Relaxed surfaces of TaHf2MoC4 (P63/mmc)

Miller indices refer to the conventional cell with roughly a = 3.2 Å, c = 21.2 Å. A slab's termination, or an adsorbate's site, needn't be the most stable one. Unless it was free, the lattice is the bulk crystal's, which may come from another functional.

A (10-10) slab (24 C, 12 Hf, 6 Mo and 6 Ta atoms), relaxed in r2SCAN:
48
Lattice="3.1631 0 0 0 21.1587 0 0 0 27.7834" pbc="T T F"
Mo 0 15.869 7.898
C 1.582 14.581 8.522
C 1.582 17.157 8.522
Hf 0 13.281 9.441
Hf 0 18.457 9.441
C 1.582 11.882 10.285
C 1.582 19.856 10.285
Mo 1.582 15.869 10.374
C 0 14.604 11.225
C 0 17.134 11.225
Ta 0 10.728 11.296
Ta 0 21.01 11.296
C 1.582 1.254 11.969
C 1.582 9.325 11.969
Hf 1.582 13.324 12.158
Hf 1.582 18.414 12.158
Hf 0 2.591 12.924
Hf 0 7.988 12.924
C 0 11.909 13.03
C 0 19.829 13.03
Mo 0 15.869 13.134
C 1.582 4.036 13.73
C 1.582 6.543 13.73
Ta 1.582 0 13.892
Ta 1.582 10.579 13.892
C 1.582 14.616 14.054
C 1.582 17.122 14.054
Mo 0 5.29 14.65
C 0 1.33 14.753
C 0 9.249 14.753
Hf 0 13.171 14.86
Hf 0 18.567 14.86
Hf 1.582 2.745 15.625
Hf 1.582 7.835 15.625
C 1.582 11.833 15.814
C 1.582 19.905 15.814
Ta 0 0.148 16.487
Ta 0 10.431 16.487
C 0 4.025 16.559
C 0 6.555 16.559
Mo 1.582 5.29 17.409
C 1.582 1.303 17.498
C 1.582 9.276 17.498
Hf 0 2.701 18.343
Hf 0 7.878 18.343
C 1.582 4.001 19.261
C 1.582 6.578 19.261
Mo 0 5.29 19.885

A (10-10) slab with H added as an adsorbate (48 C, 1 H, 24 Hf, 12 Mo and 12 Ta atoms), relaxed in r2SCAN with the first 80 atoms held:
97
Lattice="6.3261 0 0 0 21.1587 0 0 0 27.7834" pbc="T T F"
Mo 0 15.869 6.648
Mo 3.163 15.869 6.648
C 1.582 14.581 7.272
C 4.745 14.581 7.272
C 1.582 17.157 7.272
C 4.745 17.157 7.272
Hf 0 13.281 8.191
Hf 3.163 13.281 8.191
Hf 0 18.457 8.191
Hf 3.163 18.457 8.191
C 1.582 11.882 9.035
C 4.745 11.882 9.035
C 1.582 19.856 9.035
C 4.745 19.856 9.035
Mo 1.582 15.869 9.124
Mo 4.745 15.869 9.124
Ta 0 10.728 10.046
Ta 3.163 10.728 10.046
C 0 14.604 9.975
C 3.163 14.604 9.975
C 0 17.134 9.975
C 3.163 17.134 9.975
Ta 0 21.01 10.046
Ta 3.163 21.01 10.046
C 1.582 1.254 10.719
C 4.745 1.254 10.719
C 1.582 9.325 10.719
C 4.745 9.325 10.719
Hf 1.582 13.324 10.908
Hf 4.745 13.324 10.908
Hf 1.582 18.414 10.908
Hf 4.745 18.414 10.908
Hf 0 2.591 11.674
Hf 3.163 2.591 11.674
Hf 0 7.988 11.674
Hf 3.163 7.988 11.674
C 0 11.909 11.78
C 3.163 11.909 11.78
C 0 19.829 11.78
C 3.163 19.829 11.78
Mo 0 15.869 11.884
Mo 3.163 15.869 11.884
C 1.582 4.036 12.48
C 4.745 4.036 12.48
C 1.582 6.543 12.48
C 4.745 6.543 12.48
Ta 1.582 0 12.642
Ta 4.745 0 12.642
Ta 1.582 10.579 12.642
Ta 4.745 10.579 12.642
C 1.582 14.616 12.804
C 4.745 14.616 12.804
C 1.582 17.122 12.804
C 4.745 17.122 12.804
Mo 0 5.29 13.4
Mo 3.163 5.29 13.4
C 0 1.33 13.503
C 3.163 1.33 13.503
C 0 9.249 13.503
C 3.163 9.249 13.503
Hf 0 13.171 13.61
Hf 3.163 13.171 13.61
Hf 0 18.567 13.61
Hf 3.163 18.567 13.61
Hf 1.582 2.745 14.375
Hf 4.745 2.745 14.375
Hf 1.582 7.835 14.375
Hf 4.745 7.835 14.375
C 1.582 11.833 14.564
C 4.745 11.833 14.564
C 1.582 19.905 14.564
C 4.745 19.905 14.564
Ta 0 0.148 15.237
Ta 3.163 0.148 15.237
Ta 0 10.431 15.237
Ta 3.163 10.431 15.237
C 0 4.025 15.309
C 3.163 4.025 15.309
C 0 6.555 15.309
C 3.163 6.555 15.309
Mo 1.582 5.29 16.133
C 1.582 1.313 16.245
C 4.745 1.313 16.245
Mo 4.745 5.29 16.158
C 1.582 9.266 16.245
C 4.745 9.267 16.245
Hf 0.01 2.717 17.091
Hf 3.153 2.717 17.091
Hf 0.01 7.862 17.091
Hf 3.153 7.862 17.091
C 4.745 3.985 17.951
C 1.582 4.081 18.016
C 1.582 6.498 18.016
C 4.745 6.594 17.951
Mo 3.301 5.29 18.695
Mo 6.188 5.29 18.695
H 4.745 5.29 20.066

A (10-10) slab with H added as an adsorbate (48 C, 1 H, 24 Hf, 12 Mo and 12 Ta atoms), relaxed in r2SCAN with the first 80 atoms held:
97
Lattice="6.3261 0 0 0 21.1587 0 0 0 27.7834" pbc="T T F"
Mo 0 15.869 6.648
Mo 3.163 15.869 6.648
C 1.582 14.581 7.272
C 4.745 14.581 7.272
C 1.582 17.157 7.272
C 4.745 17.157 7.272
Hf 0 13.281 8.191
Hf 3.163 13.281 8.191
Hf 0 18.457 8.191
Hf 3.163 18.457 8.191
C 1.582 11.882 9.035
C 4.745 11.882 9.035
C 1.582 19.856 9.035
C 4.745 19.856 9.035
Mo 1.582 15.869 9.124
Mo 4.745 15.869 9.124
Ta 0 10.728 10.046
Ta 3.163 10.728 10.046
C 0 14.604 9.975
C 3.163 14.604 9.975
C 0 17.134 9.975
C 3.163 17.134 9.975
Ta 0 21.01 10.046
Ta 3.163 21.01 10.046
C 1.582 1.254 10.719
C 4.745 1.254 10.719
C 1.582 9.325 10.719
C 4.745 9.325 10.719
Hf 1.582 13.324 10.908
Hf 4.745 13.324 10.908
Hf 1.582 18.414 10.908
Hf 4.745 18.414 10.908
Hf 0 2.591 11.674
Hf 3.163 2.591 11.674
Hf 0 7.988 11.674
Hf 3.163 7.988 11.674
C 0 11.909 11.78
C 3.163 11.909 11.78
C 0 19.829 11.78
C 3.163 19.829 11.78
Mo 0 15.869 11.884
Mo 3.163 15.869 11.884
C 1.582 4.036 12.48
C 4.745 4.036 12.48
C 1.582 6.543 12.48
C 4.745 6.543 12.48
Ta 1.582 0 12.642
Ta 4.745 0 12.642
Ta 1.582 10.579 12.642
Ta 4.745 10.579 12.642
C 1.582 14.616 12.804
C 4.745 14.616 12.804
C 1.582 17.122 12.804
C 4.745 17.122 12.804
Mo 0 5.29 13.4
Mo 3.163 5.29 13.4
C 0 1.33 13.503
C 3.163 1.33 13.503
C 0 9.249 13.503
C 3.163 9.249 13.503
Hf 0 13.171 13.61
Hf 3.163 13.171 13.61
Hf 0 18.567 13.61
Hf 3.163 18.567 13.61
Hf 1.582 2.745 14.375
Hf 4.745 2.745 14.375
Hf 1.582 7.835 14.375
Hf 4.745 7.835 14.375
C 1.582 11.833 14.564
C 4.745 11.833 14.564
C 1.582 19.905 14.564
C 4.745 19.905 14.564
Ta 0 0.148 15.237
Ta 3.163 0.148 15.237
Ta 0 10.431 15.237
Ta 3.163 10.431 15.237
C 0 4.025 15.309
C 3.163 4.025 15.309
C 0 6.555 15.309
C 3.163 6.555 15.309
Mo 1.591 5.29 16.143
Mo 4.733 5.29 16.149
C 1.58 1.31 16.247
C 4.745 1.31 16.246
C 1.581 9.269 16.247
C 4.745 9.269 16.246
Hf 0 2.713 17.095
Hf 3.163 2.713 17.085
Hf 0 7.866 17.095
Hf 3.163 7.867 17.086
C 1.574 4.03 17.996
C 4.749 4.021 17.998
C 1.573 6.549 17.996
C 4.749 6.557 17.998
Mo 3.165 5.29 18.652
Mo 6.316 5.289 18.697
H 6.252 5.277 20.46

A (10-10) slab with N added as an adsorbate (48 C, 24 Hf, 12 Mo, 1 N and 12 Ta atoms), relaxed in r2SCAN with the first 80 atoms held:
97
Lattice="6.3261 0 0 0 21.1587 0 0 0 27.7834" pbc="T T F"
Mo 0 15.869 6.648
Mo 3.163 15.869 6.648
C 1.582 14.581 7.272
C 4.745 14.581 7.272
C 1.582 17.157 7.272
C 4.745 17.157 7.272
Hf 0 13.281 8.191
Hf 3.163 13.281 8.191
Hf 0 18.457 8.191
Hf 3.163 18.457 8.191
C 1.582 11.882 9.035
C 4.745 11.882 9.035
C 1.582 19.856 9.035
C 4.745 19.856 9.035
Mo 1.582 15.869 9.124
Mo 4.745 15.869 9.124
Ta 0 10.728 10.046
Ta 3.163 10.728 10.046
C 0 14.604 9.975
C 3.163 14.604 9.975
C 0 17.134 9.975
C 3.163 17.134 9.975
Ta 0 21.01 10.046
Ta 3.163 21.01 10.046
C 1.582 1.254 10.719
C 4.745 1.254 10.719
C 1.582 9.325 10.719
C 4.745 9.325 10.719
Hf 1.582 13.324 10.908
Hf 4.745 13.324 10.908
Hf 1.582 18.414 10.908
Hf 4.745 18.414 10.908
Hf 0 2.591 11.674
Hf 3.163 2.591 11.674
Hf 0 7.988 11.674
Hf 3.163 7.988 11.674
C 0 11.909 11.78
C 3.163 11.909 11.78
C 0 19.829 11.78
C 3.163 19.829 11.78
Mo 0 15.869 11.884
Mo 3.163 15.869 11.884
C 1.582 4.036 12.48
C 4.745 4.036 12.48
C 1.582 6.543 12.48
C 4.745 6.543 12.48
Ta 1.582 0 12.642
Ta 4.745 0 12.642
Ta 1.582 10.579 12.642
Ta 4.745 10.579 12.642
C 1.582 14.616 12.804
C 4.745 14.616 12.804
C 1.582 17.122 12.804
C 4.745 17.122 12.804
Mo 0 5.29 13.4
Mo 3.163 5.29 13.4
C 0 1.33 13.503
C 3.163 1.33 13.503
C 0 9.249 13.503
C 3.163 9.249 13.503
Hf 0 13.171 13.61
Hf 3.163 13.171 13.61
Hf 0 18.567 13.61
Hf 3.163 18.567 13.61
Hf 1.582 2.745 14.375
Hf 4.745 2.745 14.375
Hf 1.582 7.835 14.375
Hf 4.745 7.835 14.375
C 1.582 11.833 14.564
C 4.745 11.833 14.564
C 1.582 19.905 14.564
C 4.745 19.905 14.564
Ta 0 0.148 15.237
Ta 3.163 0.148 15.237
Ta 0 10.431 15.237
Ta 3.163 10.431 15.237
C 0 4.025 15.309
C 3.163 4.025 15.309
C 0 6.555 15.309
C 3.163 6.555 15.309
Mo 1.582 5.29 16.112
C 1.582 1.307 16.247
C 4.745 1.302 16.243
Mo 4.745 5.29 16.166
C 1.582 9.273 16.247
C 4.745 9.277 16.243
Hf 3.183 2.722 17.094
Hf 6.306 2.722 17.094
Hf 3.183 7.858 17.093
Hf 6.306 7.858 17.094
C 1.582 4.01 17.892
C 1.582 6.57 17.891
C 4.744 4.035 18.068
C 4.744 6.545 18.067
Mo 0.192 5.291 18.779
Mo 2.972 5.291 18.779
N 1.581 5.291 20.103

A (10-10) slab with N added as an adsorbate (48 C, 24 Hf, 12 Mo, 1 N and 12 Ta atoms), relaxed in r2SCAN with the first 80 atoms held:
97
Lattice="6.3261 0 0 0 21.1587 0 0 0 27.7834" pbc="T T F"
Mo 0 15.869 6.648
Mo 3.163 15.869 6.648
C 1.582 14.581 7.272
C 4.745 14.581 7.272
C 1.582 17.157 7.272
C 4.745 17.157 7.272
Hf 0 13.281 8.191
Hf 3.163 13.281 8.191
Hf 0 18.457 8.191
Hf 3.163 18.457 8.191
C 1.582 11.882 9.035
C 4.745 11.882 9.035
C 1.582 19.856 9.035
C 4.745 19.856 9.035
Mo 1.582 15.869 9.124
Mo 4.745 15.869 9.124
Ta 0 10.728 10.046
Ta 3.163 10.728 10.046
C 0 14.604 9.975
C 3.163 14.604 9.975
C 0 17.134 9.975
C 3.163 17.134 9.975
Ta 0 21.01 10.046
Ta 3.163 21.01 10.046
C 1.582 1.254 10.719
C 4.745 1.254 10.719
C 1.582 9.325 10.719
C 4.745 9.325 10.719
Hf 1.582 13.324 10.908
Hf 4.745 13.324 10.908
Hf 1.582 18.414 10.908
Hf 4.745 18.414 10.908
Hf 0 2.591 11.674
Hf 3.163 2.591 11.674
Hf 0 7.988 11.674
Hf 3.163 7.988 11.674
C 0 11.909 11.78
C 3.163 11.909 11.78
C 0 19.829 11.78
C 3.163 19.829 11.78
Mo 0 15.869 11.884
Mo 3.163 15.869 11.884
C 1.582 4.036 12.48
C 4.745 4.036 12.48
C 1.582 6.543 12.48
C 4.745 6.543 12.48
Ta 1.582 0 12.642
Ta 4.745 0 12.642
Ta 1.582 10.579 12.642
Ta 4.745 10.579 12.642
C 1.582 14.616 12.804
C 4.745 14.616 12.804
C 1.582 17.122 12.804
C 4.745 17.122 12.804
Mo 0 5.29 13.4
Mo 3.163 5.29 13.4
C 0 1.33 13.503
C 3.163 1.33 13.503
C 0 9.249 13.503
C 3.163 9.249 13.503
Hf 0 13.171 13.61
Hf 3.163 13.171 13.61
Hf 0 18.567 13.61
Hf 3.163 18.567 13.61
Hf 1.582 2.745 14.375
Hf 4.745 2.745 14.375
Hf 1.582 7.835 14.375
Hf 4.745 7.835 14.375
C 1.582 11.833 14.564
C 4.745 11.833 14.564
C 1.582 19.905 14.564
C 4.745 19.905 14.564
Ta 0 0.148 15.237
Ta 3.163 0.148 15.237
Ta 0 10.431 15.237
Ta 3.163 10.431 15.237
C 0 4.025 15.309
C 3.163 4.025 15.309
C 0 6.555 15.309
C 3.163 6.555 15.309
Mo 1.582 5.303 16.134
C 1.582 1.316 16.24
Mo 4.745 5.291 16.188
C 4.745 9.271 16.237
C 4.745 1.316 16.27
C 1.582 9.278 16.256
Hf 3.165 2.679 17.084
Hf 6.325 2.679 17.084
Hf 3.169 7.88 17.093
Hf 6.32 7.88 17.093
C 1.582 6.494 17.911
C 4.745 3.992 18.023
C 4.745 6.653 18.085
C 1.582 3.645 18.539
Mo 3.226 5.271 18.648
Mo 6.263 5.271 18.648
N 1.582 4.366 19.629

A (10-10) slab with N added as an adsorbate (48 C, 24 Hf, 12 Mo, 1 N and 12 Ta atoms), relaxed in r2SCAN with the first 80 atoms held:
97
Lattice="6.3261 0 0 0 21.1587 0 0 0 27.7834" pbc="T T F"
Mo 0 15.869 6.648
Mo 3.163 15.869 6.648
C 1.582 14.581 7.272
C 4.745 14.581 7.272
C 1.582 17.157 7.272
C 4.745 17.157 7.272
Hf 0 13.281 8.191
Hf 3.163 13.281 8.191
Hf 0 18.457 8.191
Hf 3.163 18.457 8.191
C 1.582 11.882 9.035
C 4.745 11.882 9.035
C 1.582 19.856 9.035
C 4.745 19.856 9.035
Mo 1.582 15.869 9.124
Mo 4.745 15.869 9.124
Ta 0 10.728 10.046
Ta 3.163 10.728 10.046
C 0 14.604 9.975
C 3.163 14.604 9.975
C 0 17.134 9.975
C 3.163 17.134 9.975
Ta 0 21.01 10.046
Ta 3.163 21.01 10.046
C 1.582 1.254 10.719
C 4.745 1.254 10.719
C 1.582 9.325 10.719
C 4.745 9.325 10.719
Hf 1.582 13.324 10.908
Hf 4.745 13.324 10.908
Hf 1.582 18.414 10.908
Hf 4.745 18.414 10.908
Hf 0 2.591 11.674
Hf 3.163 2.591 11.674
Hf 0 7.988 11.674
Hf 3.163 7.988 11.674
C 0 11.909 11.78
C 3.163 11.909 11.78
C 0 19.829 11.78
C 3.163 19.829 11.78
Mo 0 15.869 11.884
Mo 3.163 15.869 11.884
C 1.582 4.036 12.48
C 4.745 4.036 12.48
C 1.582 6.543 12.48
C 4.745 6.543 12.48
Ta 1.582 0 12.642
Ta 4.745 0 12.642
Ta 1.582 10.579 12.642
Ta 4.745 10.579 12.642
C 1.582 14.616 12.804
C 4.745 14.616 12.804
C 1.582 17.122 12.804
C 4.745 17.122 12.804
Mo 0 5.29 13.4
Mo 3.163 5.29 13.4
C 0 1.33 13.503
C 3.163 1.33 13.503
C 0 9.249 13.503
C 3.163 9.249 13.503
Hf 0 13.171 13.61
Hf 3.163 13.171 13.61
Hf 0 18.567 13.61
Hf 3.163 18.567 13.61
Hf 1.582 2.745 14.375
Hf 4.745 2.745 14.375
Hf 1.582 7.835 14.375
Hf 4.745 7.835 14.375
C 1.582 11.833 14.564
C 4.745 11.833 14.564
C 1.582 19.905 14.564
C 4.745 19.905 14.564
Ta 0 0.148 15.237
Ta 3.163 0.148 15.237
Ta 0 10.431 15.237
Ta 3.163 10.431 15.237
C 0 4.025 15.309
C 3.163 4.025 15.309
C 0 6.555 15.309
C 3.163 6.555 15.309
Mo 1.576 5.29 16.137
Mo 4.75 5.29 16.139
C 1.58 1.299 16.243
C 4.747 1.299 16.242
C 1.58 9.28 16.243
C 4.747 9.28 16.242
Hf 0 2.711 17.121
Hf 3.163 2.704 17.077
Hf 0 7.868 17.121
Hf 3.163 7.876 17.077
C 1.601 3.995 18.002
C 4.726 3.99 18.009
C 1.601 6.585 18.002
C 4.726 6.589 18.009
Mo 3.165 5.29 18.627
Mo 0.004 5.29 18.828
N 0.032 5.29 20.511

A (10-10) slab (48 C, 24 Hf, 12 Mo and 12 Ta atoms), relaxed in HSE06+D4 with the first 80 atoms held:
96
Lattice="6.3261 0 0 0 21.1587 0 0 0 27.7834" pbc="T T F"
Mo 0 15.869 6.648
Mo 3.163 15.869 6.648
C 1.582 14.581 7.272
C 4.745 14.581 7.272
C 1.582 17.157 7.272
C 4.745 17.157 7.272
Hf 0 13.281 8.191
Hf 3.163 13.281 8.191
Hf 0 18.457 8.191
Hf 3.163 18.457 8.191
C 1.582 11.882 9.035
C 4.745 11.882 9.035
C 1.582 19.856 9.035
C 4.745 19.856 9.035
Mo 1.582 15.869 9.124
Mo 4.745 15.869 9.124
Ta 0 10.728 10.046
Ta 3.163 10.728 10.046
C 0 14.604 9.975
C 3.163 14.604 9.975
C 0 17.134 9.975
C 3.163 17.134 9.975
Ta 0 21.01 10.046
Ta 3.163 21.01 10.046
C 1.582 1.254 10.719
C 4.745 1.254 10.719
C 1.582 9.325 10.719
C 4.745 9.325 10.719
Hf 1.582 13.324 10.908
Hf 4.745 13.324 10.908
Hf 1.582 18.414 10.908
Hf 4.745 18.414 10.908
Hf 0 2.591 11.674
Hf 3.163 2.591 11.674
Hf 0 7.988 11.674
Hf 3.163 7.988 11.674
C 0 11.909 11.78
C 3.163 11.909 11.78
C 0 19.829 11.78
C 3.163 19.829 11.78
Mo 0 15.869 11.884
Mo 3.163 15.869 11.884
C 1.582 4.036 12.48
C 4.745 4.036 12.48
C 1.582 6.543 12.48
C 4.745 6.543 12.48
Ta 1.582 0 12.642
Ta 4.745 0 12.642
Ta 1.582 10.579 12.642
Ta 4.745 10.579 12.642
C 1.582 14.616 12.804
C 4.745 14.616 12.804
C 1.582 17.122 12.804
C 4.745 17.122 12.804
Mo 0 5.29 13.4
Mo 3.163 5.29 13.4
C 0 1.33 13.503
C 3.163 1.33 13.503
C 0 9.249 13.503
C 3.163 9.249 13.503
Hf 0 13.171 13.61
Hf 3.163 13.171 13.61
Hf 0 18.567 13.61
Hf 3.163 18.567 13.61
Hf 1.582 2.745 14.375
Hf 4.745 2.745 14.375
Hf 1.582 7.835 14.375
Hf 4.745 7.835 14.375
C 1.582 11.833 14.564
C 4.745 11.833 14.564
C 1.582 19.905 14.564
C 4.745 19.905 14.564
Ta 0 0.148 15.237
Ta 3.163 0.148 15.237
Ta 0 10.431 15.237
Ta 3.163 10.431 15.237
C 0 4.025 15.309
C 3.163 4.025 15.309
C 0 6.555 15.309
C 3.163 6.555 15.309
Mo 1.582 5.29 16.137
Mo 4.745 5.29 16.137
C 1.582 1.302 16.232
C 4.745 1.302 16.232
C 1.582 9.277 16.232
C 4.745 9.277 16.232
Hf 0 2.704 17.075
Hf 3.163 2.704 17.075
Hf 0 7.875 17.075
Hf 3.163 7.875 17.075
C 1.582 4.02 17.958
C 4.745 4.02 17.958
C 1.582 6.559 17.958
C 4.745 6.559 17.958
Mo 0 5.29 18.579
Mo 3.163 5.29 18.579

A (10-10) slab with H added as an adsorbate (48 C, 1 H, 24 Hf, 12 Mo and 12 Ta atoms), relaxed in HSE06+D4 with the first 80 atoms held:
97
Lattice="6.3261 0 0 0 21.1587 0 0 0 27.7834" pbc="T T F"
Mo 0 15.869 6.648
Mo 3.163 15.869 6.648
C 1.582 14.581 7.272
C 4.745 14.581 7.272
C 1.582 17.157 7.272
C 4.745 17.157 7.272
Hf 0 13.281 8.191
Hf 3.163 13.281 8.191
Hf 0 18.457 8.191
Hf 3.163 18.457 8.191
C 1.582 11.882 9.035
C 4.745 11.882 9.035
C 1.582 19.856 9.035
C 4.745 19.856 9.035
Mo 1.582 15.869 9.124
Mo 4.745 15.869 9.124
Ta 0 10.728 10.046
Ta 3.163 10.728 10.046
C 0 14.604 9.975
C 3.163 14.604 9.975
C 0 17.134 9.975
C 3.163 17.134 9.975
Ta 0 21.01 10.046
Ta 3.163 21.01 10.046
C 1.582 1.254 10.719
C 4.745 1.254 10.719
C 1.582 9.325 10.719
C 4.745 9.325 10.719
Hf 1.582 13.324 10.908
Hf 4.745 13.324 10.908
Hf 1.582 18.414 10.908
Hf 4.745 18.414 10.908
Hf 0 2.591 11.674
Hf 3.163 2.591 11.674
Hf 0 7.988 11.674
Hf 3.163 7.988 11.674
C 0 11.909 11.78
C 3.163 11.909 11.78
C 0 19.829 11.78
C 3.163 19.829 11.78
Mo 0 15.869 11.884
Mo 3.163 15.869 11.884
C 1.582 4.036 12.48
C 4.745 4.036 12.48
C 1.582 6.543 12.48
C 4.745 6.543 12.48
Ta 1.582 0 12.642
Ta 4.745 0 12.642
Ta 1.582 10.579 12.642
Ta 4.745 10.579 12.642
C 1.582 14.616 12.804
C 4.745 14.616 12.804
C 1.582 17.122 12.804
C 4.745 17.122 12.804
Mo 0 5.29 13.4
Mo 3.163 5.29 13.4
C 0 1.33 13.503
C 3.163 1.33 13.503
C 0 9.249 13.503
C 3.163 9.249 13.503
Hf 0 13.171 13.61
Hf 3.163 13.171 13.61
Hf 0 18.567 13.61
Hf 3.163 18.567 13.61
Hf 1.582 2.745 14.375
Hf 4.745 2.745 14.375
Hf 1.582 7.835 14.375
Hf 4.745 7.835 14.375
C 1.582 11.833 14.564
C 4.745 11.833 14.564
C 1.582 19.905 14.564
C 4.745 19.905 14.564
Ta 0 0.148 15.237
Ta 3.163 0.148 15.237
Ta 0 10.431 15.237
Ta 3.163 10.431 15.237
C 0 4.025 15.309
C 3.163 4.025 15.309
C 0 6.555 15.309
C 3.163 6.555 15.309
Mo 1.582 5.29 16.11
Mo 4.745 5.29 16.137
C 1.582 1.314 16.232
C 4.745 1.31 16.233
C 1.582 9.266 16.232
C 4.745 9.269 16.233
Hf 0.009 2.719 17.074
Hf 3.154 2.719 17.074
Hf 0.009 7.861 17.074
Hf 3.154 7.861 17.074
C 4.745 3.997 17.91
C 4.745 6.583 17.91
C 1.582 4.103 17.966
C 1.582 6.476 17.966
Mo 3.302 5.29 18.64
Mo 6.187 5.29 18.64
H 4.745 5.29 20.011

A (10-10) slab with H added as an adsorbate (48 C, 1 H, 24 Hf, 12 Mo and 12 Ta atoms), relaxed in HSE06+D4 with the first 80 atoms held:
97
Lattice="6.3261 0 0 0 21.1587 0 0 0 27.7834" pbc="T T F"
Mo 0 15.869 6.648
Mo 3.163 15.869 6.648
C 1.582 14.581 7.272
C 4.745 14.581 7.272
C 1.582 17.157 7.272
C 4.745 17.157 7.272
Hf 0 13.281 8.191
Hf 3.163 13.281 8.191
Hf 0 18.457 8.191
Hf 3.163 18.457 8.191
C 1.582 11.882 9.035
C 4.745 11.882 9.035
C 1.582 19.856 9.035
C 4.745 19.856 9.035
Mo 1.582 15.869 9.124
Mo 4.745 15.869 9.124
Ta 0 10.728 10.046
Ta 3.163 10.728 10.046
C 0 14.604 9.975
C 3.163 14.604 9.975
C 0 17.134 9.975
C 3.163 17.134 9.975
Ta 0 21.01 10.046
Ta 3.163 21.01 10.046
C 1.582 1.254 10.719
C 4.745 1.254 10.719
C 1.582 9.325 10.719
C 4.745 9.325 10.719
Hf 1.582 13.324 10.908
Hf 4.745 13.324 10.908
Hf 1.582 18.414 10.908
Hf 4.745 18.414 10.908
Hf 0 2.591 11.674
Hf 3.163 2.591 11.674
Hf 0 7.988 11.674
Hf 3.163 7.988 11.674
C 0 11.909 11.78
C 3.163 11.909 11.78
C 0 19.829 11.78
C 3.163 19.829 11.78
Mo 0 15.869 11.884
Mo 3.163 15.869 11.884
C 1.582 4.036 12.48
C 4.745 4.036 12.48
C 1.582 6.543 12.48
C 4.745 6.543 12.48
Ta 1.582 0 12.642
Ta 4.745 0 12.642
Ta 1.582 10.579 12.642
Ta 4.745 10.579 12.642
C 1.582 14.616 12.804
C 4.745 14.616 12.804
C 1.582 17.122 12.804
C 4.745 17.122 12.804
Mo 0 5.29 13.4
Mo 3.163 5.29 13.4
C 0 1.33 13.503
C 3.163 1.33 13.503
C 0 9.249 13.503
C 3.163 9.249 13.503
Hf 0 13.171 13.61
Hf 3.163 13.171 13.61
Hf 0 18.567 13.61
Hf 3.163 18.567 13.61
Hf 1.582 2.745 14.375
Hf 4.745 2.745 14.375
Hf 1.582 7.835 14.375
Hf 4.745 7.835 14.375
C 1.582 11.833 14.564
C 4.745 11.833 14.564
C 1.582 19.905 14.564
C 4.745 19.905 14.564
Ta 0 0.148 15.237
Ta 3.163 0.148 15.237
Ta 0 10.431 15.237
Ta 3.163 10.431 15.237
C 0 4.025 15.309
C 3.163 4.025 15.309
C 0 6.555 15.309
C 3.163 6.555 15.309
Mo 1.592 5.29 16.12
Mo 4.734 5.29 16.124
C 1.581 1.309 16.234
C 4.745 1.309 16.234
C 1.581 9.27 16.234
C 4.745 9.27 16.234
Hf 0 2.714 17.079
Hf 3.163 2.715 17.067
Hf 0 7.865 17.079
Hf 3.163 7.865 17.067
C 1.576 4.045 17.946
C 4.749 4.04 17.947
C 1.576 6.534 17.946
C 4.748 6.539 17.947
Mo 3.165 5.289 18.6
Mo 6.322 5.29 18.638
H 6.288 5.29 20.397

A (10-10) slab with N added as an adsorbate (48 C, 24 Hf, 12 Mo, 1 N and 12 Ta atoms), relaxed in HSE06+D4 with the first 80 atoms held:
97
Lattice="6.3261 0 0 0 21.1587 0 0 0 27.7834" pbc="T T F"
Mo 0 15.869 6.648
Mo 3.163 15.869 6.648
C 1.582 14.581 7.272
C 4.745 14.581 7.272
C 1.582 17.157 7.272
C 4.745 17.157 7.272
Hf 0 13.281 8.191
Hf 3.163 13.281 8.191
Hf 0 18.457 8.191
Hf 3.163 18.457 8.191
C 1.582 11.882 9.035
C 4.745 11.882 9.035
C 1.582 19.856 9.035
C 4.745 19.856 9.035
Mo 1.582 15.869 9.124
Mo 4.745 15.869 9.124
Ta 0 10.728 10.046
Ta 3.163 10.728 10.046
C 0 14.604 9.975
C 3.163 14.604 9.975
C 0 17.134 9.975
C 3.163 17.134 9.975
Ta 0 21.01 10.046
Ta 3.163 21.01 10.046
C 1.582 1.254 10.719
C 4.745 1.254 10.719
C 1.582 9.325 10.719
C 4.745 9.325 10.719
Hf 1.582 13.324 10.908
Hf 4.745 13.324 10.908
Hf 1.582 18.414 10.908
Hf 4.745 18.414 10.908
Hf 0 2.591 11.674
Hf 3.163 2.591 11.674
Hf 0 7.988 11.674
Hf 3.163 7.988 11.674
C 0 11.909 11.78
C 3.163 11.909 11.78
C 0 19.829 11.78
C 3.163 19.829 11.78
Mo 0 15.869 11.884
Mo 3.163 15.869 11.884
C 1.582 4.036 12.48
C 4.745 4.036 12.48
C 1.582 6.543 12.48
C 4.745 6.543 12.48
Ta 1.582 0 12.642
Ta 4.745 0 12.642
Ta 1.582 10.579 12.642
Ta 4.745 10.579 12.642
C 1.582 14.616 12.804
C 4.745 14.616 12.804
C 1.582 17.122 12.804
C 4.745 17.122 12.804
Mo 0 5.29 13.4
Mo 3.163 5.29 13.4
C 0 1.33 13.503
C 3.163 1.33 13.503
C 0 9.249 13.503
C 3.163 9.249 13.503
Hf 0 13.171 13.61
Hf 3.163 13.171 13.61
Hf 0 18.567 13.61
Hf 3.163 18.567 13.61
Hf 1.582 2.745 14.375
Hf 4.745 2.745 14.375
Hf 1.582 7.835 14.375
Hf 4.745 7.835 14.375
C 1.582 11.833 14.564
C 4.745 11.833 14.564
C 1.582 19.905 14.564
C 4.745 19.905 14.564
Ta 0 0.148 15.237
Ta 3.163 0.148 15.237
Ta 0 10.431 15.237
Ta 3.163 10.431 15.237
C 0 4.025 15.309
C 3.163 4.025 15.309
C 0 6.555 15.309
C 3.163 6.555 15.309
Mo 1.582 5.29 16.088
Mo 4.745 5.29 16.147
C 1.582 1.304 16.234
C 4.745 1.301 16.227
C 1.582 9.276 16.234
C 4.745 9.278 16.227
Hf 3.184 2.725 17.077
Hf 6.305 2.725 17.078
Hf 3.184 7.855 17.077
Hf 6.305 7.855 17.077
C 1.582 4.026 17.845
C 1.582 6.554 17.845
C 4.744 4.05 18.023
C 4.744 6.53 18.023
Mo 0.193 5.291 18.724
Mo 2.971 5.291 18.724
N 1.581 5.291 20.027
